Relaxed surfaces of Sr4Mg3Al5 (P63/mmc)

Miller indices refer to the conventional cell with roughly a = 6.0 Å, c = 20.0 Å. A slab's termination, or an adsorbate's site, needn't be the most stable one. Unless it was free, the lattice is the bulk crystal's, which may come from another functional.

A (0001) slab (20 Al, 12 Mg and 16 Sr atoms), relaxed in RPBE with the first 36 atoms held:
48
Lattice="6.1419 0 0 0 10.638 0 0 0 35.483" pbc="T T F"
Al 0 1.743 10.674
Al 1.561 4.447 10.674
Al 4.58 4.447 10.674
Al 3.071 7.062 10.674
Al 1.51 9.766 10.674
Al 4.632 9.766 10.674
Sr 3.071 1.773 12.457
Sr 0 7.092 12.457
Al 0 3.546 12.847
Al 3.071 8.865 12.847
Sr 0 0 13.648
Sr 3.071 5.319 13.648
Mg 3.071 0 15.695
Mg 1.535 2.66 15.695
Mg 4.606 2.66 15.695
Mg 0 5.319 15.695
Mg 1.535 7.979 15.695
Mg 4.606 7.979 15.695
Sr 0 0 17.742
Sr 3.071 5.319 17.742
Al 3.071 1.773 18.543
Al 0 7.092 18.543
Sr 0 3.546 18.933
Sr 3.071 8.865 18.933
Al 1.51 0.872 20.716
Al 4.632 0.872 20.716
Al 3.071 3.576 20.716
Al 1.561 6.191 20.716
Al 4.58 6.191 20.716
Al 0 8.895 20.716
Sr 0 3.546 22.499
Sr 3.071 8.865 22.499
Al 3.071 1.773 22.888
Al 0 7.092 22.888
Sr 0 0 23.69
Sr 3.071 5.319 23.69
Sr 0 10.625 7.774
Al 3.071 8.974 8.546
Al 0 3.451 8.591
Sr 3.071 2.071 8.75
Sr 0 6.845 8.714
Mg 3.071 0.023 25.698
Mg 1.561 2.621 25.662
Mg 4.581 2.621 25.662
Mg 0 5.331 25.674
Mg 1.508 7.96 25.659
Mg 4.634 7.96 25.659
Sr 3.071 5.284 27.642

A (0001) slab (20 Al, 12 Mg and 16 Sr atoms), relaxed in RPBE with the first 37 atoms held:
48
Lattice="6.1419 0 0 0 10.638 0 0 0 35.483" pbc="T T F"
Sr 3.071 5.284 6.591
Mg 3.071 0.023 8.535
Mg 1.561 2.621 8.571
Mg 4.581 2.621 8.571
Mg 0 5.331 8.559
Mg 1.508 7.96 8.574
Mg 4.634 7.96 8.574
Sr 0 0 10.543
Sr 3.071 5.319 10.543
Al 3.071 1.773 11.345
Al 0 7.092 11.345
Sr 0 3.546 11.734
Sr 3.071 8.865 11.734
Al 1.51 0.872 13.517
Al 4.632 0.872 13.517
Al 3.071 3.576 13.517
Al 1.561 6.191 13.517
Al 4.58 6.191 13.517
Al 0 8.895 13.517
Sr 0 3.546 15.301
Sr 3.071 8.865 15.301
Al 3.071 1.773 15.69
Al 0 7.092 15.69
Sr 0 0 16.492
Sr 3.071 5.319 16.492
Mg 3.071 0 18.538
Mg 1.535 2.66 18.538
Mg 4.606 2.66 18.538
Mg 0 5.319 18.538
Mg 1.535 7.979 18.538
Mg 4.606 7.979 18.538
Sr 0 0 20.585
Sr 3.071 5.319 20.585
Al 0 3.546 21.386
Al 3.071 8.865 21.386
Sr 3.071 1.773 21.776
Sr 0 7.092 21.776
Al 0 1.703 23.492
Al 1.513 9.765 23.544
Al 4.629 9.765 23.544
Al 1.573 4.466 23.557
Al 4.569 4.466 23.557
Al 3.071 7.067 23.638
Sr 3.071 2.063 25.467
Sr 0 6.84 25.525
Al 0 3.426 25.591
Al 3.071 9.002 25.696
Sr 0 0.001 26.443

A (0001) slab with H added as an adsorbate (20 Al, 1 H, 12 Mg and 16 Sr atoms), relaxed in RPBE with the first 37 atoms held:
49
Lattice="6.1419 0 0 0 10.638 0 0 0 35.483" pbc="T T F"
Sr 3.071 5.284 6.591
Mg 3.071 0.023 8.535
Mg 1.561 2.621 8.571
Mg 4.581 2.621 8.571
Mg 0 5.331 8.559
Mg 1.508 7.96 8.574
Mg 4.634 7.96 8.574
Sr 0 0 10.543
Sr 3.071 5.319 10.543
Al 3.071 1.773 11.345
Al 0 7.092 11.345
Sr 0 3.546 11.734
Sr 3.071 8.865 11.734
Al 1.51 0.872 13.517
Al 4.632 0.872 13.517
Al 3.071 3.576 13.517
Al 1.561 6.191 13.517
Al 4.58 6.191 13.517
Al 0 8.895 13.517
Sr 0 3.546 15.301
Sr 3.071 8.865 15.301
Al 3.071 1.773 15.69
Al 0 7.092 15.69
Sr 0 0 16.492
Sr 3.071 5.319 16.492
Mg 3.071 0 18.538
Mg 1.535 2.66 18.538
Mg 4.606 2.66 18.538
Mg 0 5.319 18.538
Mg 1.535 7.979 18.538
Mg 4.606 7.979 18.538
Sr 0 0 20.585
Sr 3.071 5.319 20.585
Al 0 3.546 21.386
Al 3.071 8.865 21.386
Sr 3.071 1.773 21.776
Sr 0 7.092 21.776
Al 0 1.681 23.48
Al 1.455 9.784 23.485
Al 4.687 9.784 23.485
Al 1.588 4.445 23.569
Al 4.554 4.445 23.569
Al 3.071 7.097 23.637
Sr 3.071 1.997 25.48
Al 0 3.367 25.576
Al 3.071 9.151 25.564
Sr 0 6.811 25.668
Sr 0 10.43 26.615
H 0 8.277 27.441

A (0001) slab with H added as an adsorbate (20 Al, 1 H, 12 Mg and 16 Sr atoms), relaxed in RPBE with the first 41 atoms held:
49
Lattice="6.1419 0 0 0 10.638 0 0 0 35.483" pbc="T T F"
Sr 0 10.625 6.524
Al 0 3.451 7.341
Al 3.071 8.974 7.296
Sr 3.071 2.071 7.5
Sr 0 6.845 7.464
Al 0 1.743 9.424
Al 1.561 4.447 9.424
Al 4.58 4.447 9.424
Al 3.071 7.062 9.424
Al 1.51 9.766 9.424
Al 4.632 9.766 9.424
Sr 3.071 1.773 11.207
Sr 0 7.092 11.207
Al 0 3.546 11.597
Al 3.071 8.865 11.597
Sr 0 0 12.398
Sr 3.071 5.319 12.398
Mg 3.071 0 14.445
Mg 1.535 2.66 14.445
Mg 4.606 2.66 14.445
Mg 0 5.319 14.445
Mg 1.535 7.979 14.445
Mg 4.606 7.979 14.445
Sr 0 0 16.492
Sr 3.071 5.319 16.492
Al 3.071 1.773 17.293
Al 0 7.092 17.293
Sr 0 3.546 17.683
Sr 3.071 8.865 17.683
Al 1.51 0.872 19.466
Al 4.632 0.872 19.466
Al 3.071 3.576 19.466
Al 1.561 6.191 19.466
Al 4.58 6.191 19.466
Al 0 8.895 19.466
Sr 0 3.546 21.249
Sr 3.071 8.865 21.249
Al 3.071 1.773 21.638
Al 0 7.092 21.638
Sr 0 0 22.44
Sr 3.071 5.319 22.44
Mg 3.071 0.112 24.355
Mg 1.556 2.662 24.426
Mg 4.586 2.662 24.427
Mg 0 5.352 24.42
Mg 1.507 7.986 24.375
Mg 4.634 7.986 24.375
H 0 9.196 24.577
Sr 3.071 5.326 26.39

A (0001) slab with H added as an adsorbate (20 Al, 1 H, 12 Mg and 16 Sr atoms), relaxed in RPBE with the first 37 atoms held:
49
Lattice="6.1419 0 0 0 10.638 0 0 0 35.483" pbc="T T F"
Sr 3.071 5.284 6.591
Mg 3.071 0.023 8.535
Mg 1.561 2.621 8.571
Mg 4.581 2.621 8.571
Mg 0 5.331 8.559
Mg 1.508 7.96 8.574
Mg 4.634 7.96 8.574
Sr 0 0 10.543
Sr 3.071 5.319 10.543
Al 3.071 1.773 11.345
Al 0 7.092 11.345
Sr 0 3.546 11.734
Sr 3.071 8.865 11.734
Al 1.51 0.872 13.517
Al 4.632 0.872 13.517
Al 3.071 3.576 13.517
Al 1.561 6.191 13.517
Al 4.58 6.191 13.517
Al 0 8.895 13.517
Sr 0 3.546 15.301
Sr 3.071 8.865 15.301
Al 3.071 1.773 15.69
Al 0 7.092 15.69
Sr 0 0 16.492
Sr 3.071 5.319 16.492
Mg 3.071 0 18.538
Mg 1.535 2.66 18.538
Mg 4.606 2.66 18.538
Mg 0 5.319 18.538
Mg 1.535 7.979 18.538
Mg 4.606 7.979 18.538
Sr 0 0 20.585
Sr 3.071 5.319 20.585
Al 0 3.546 21.386
Al 3.071 8.865 21.386
Sr 3.071 1.773 21.776
Sr 0 7.092 21.776
Al 6.126 1.685 23.495
Al 1.499 9.784 23.538
Al 4.648 9.757 23.485
Al 1.574 4.439 23.563
Al 4.542 4.444 23.566
Al 3.057 7.084 23.664
Sr 3.043 2.007 25.479
Al 6.122 3.389 25.594
Sr 0.006 6.82 25.551
Al 2.902 8.997 25.764
Sr 6.082 10.514 26.474
H 1.388 8.492 26.759

A (0001) slab with H added as an adsorbate (20 Al, 1 H, 12 Mg and 16 Sr atoms), relaxed in RPBE with the first 41 atoms held:
49
Lattice="6.1419 0 0 0 10.638 0 0 0 35.483" pbc="T T F"
Sr 0 10.625 6.524
Al 0 3.451 7.341
Al 3.071 8.974 7.296
Sr 3.071 2.071 7.5
Sr 0 6.845 7.464
Al 0 1.743 9.424
Al 1.561 4.447 9.424
Al 4.58 4.447 9.424
Al 3.071 7.062 9.424
Al 1.51 9.766 9.424
Al 4.632 9.766 9.424
Sr 3.071 1.773 11.207
Sr 0 7.092 11.207
Al 0 3.546 11.597
Al 3.071 8.865 11.597
Sr 0 0 12.398
Sr 3.071 5.319 12.398
Mg 3.071 0 14.445
Mg 1.535 2.66 14.445
Mg 4.606 2.66 14.445
Mg 0 5.319 14.445
Mg 1.535 7.979 14.445
Mg 4.606 7.979 14.445
Sr 0 0 16.492
Sr 3.071 5.319 16.492
Al 3.071 1.773 17.293
Al 0 7.092 17.293
Sr 0 3.546 17.683
Sr 3.071 8.865 17.683
Al 1.51 0.872 19.466
Al 4.632 0.872 19.466
Al 3.071 3.576 19.466
Al 1.561 6.191 19.466
Al 4.58 6.191 19.466
Al 0 8.895 19.466
Sr 0 3.546 21.249
Sr 3.071 8.865 21.249
Al 3.071 1.773 21.638
Al 0 7.092 21.638
Sr 0 0 22.44
Sr 3.071 5.319 22.44
Mg 1.586 2.543 24.358
Mg 4.556 2.543 24.358
Mg 1.499 7.852 24.368
Mg 4.643 7.852 24.368
Mg 3.071 10.565 24.488
Mg 0 5.22 24.76
Sr 3.071 5.108 26.475
H 0 4.709 26.649
